Relaxed structures: Fm-3m NbN(100) on Im-3m Mo(100)

1 cell of NbN(100) on 1 of Mo(100), with [01-1] along [001]; the film is strained by +1.1% and +1.1% in the plane and −0.1% along its normal. The learned potential PET-MAD placed the film on the substrate, for up to three pairs of terminations. DFT then relaxed up to 6 Å on each side of the interface, with the rest of the substrate held and the rest of the film rigid, and the same atoms of each slab alone.

The interface (8 Mo, 6 N and 6 Nb atoms), relaxed in r2SCAN+rVV10:
20
Lattice="3.1488 0 0 0 3.1488 0 0 0 38.4" pbc="T T F"
Mo 1.584 1.579 7.22
Mo 0.003 0 8.572
Mo 1.577 1.576 10.232
Mo 0 0 11.765
Mo 1.574 1.572 13.372
Mo 0 0.002 14.904
Mo 1.573 1.573 16.513
Mo 3.147 3.148 18.016
Nb 1.576 1.551 19.878
N 3.148 3.135 20.122
N 1.57 1.603 22.111
Nb 3.141 0.051 22.33
Nb 1.608 1.279 24.329
N 0.029 2.878 24.474
N 1.576 1.532 26.542
Nb 0.001 3.106 26.542
N 0.006 3.112 28.7
Nb 1.579 1.536 28.871
Nb 0.006 3.109 30.793
N 1.584 1.536 31.063

The strained slab of Fm-3m NbN(100) alone (6 N and 6 Nb atoms), relaxed in r2SCAN+rVV10:
12
Lattice="3.1488 0 0 0 3.1488 0 0 0 25.6" pbc="T T F"
N 0.041 0.403 7.127
Nb 1.619 1.985 7.465
Nb 0.013 0.249 9.424
N 1.587 1.821 9.571
N 0.039 0.404 11.628
Nb 1.615 2.023 11.84
N 1.574 1.56 13.891
Nb 3.148 3.135 13.891
N 0.004 3.141 16.049
Nb 1.577 1.565 16.221
Nb 0.004 3.138 18.143
N 1.582 1.565 18.413
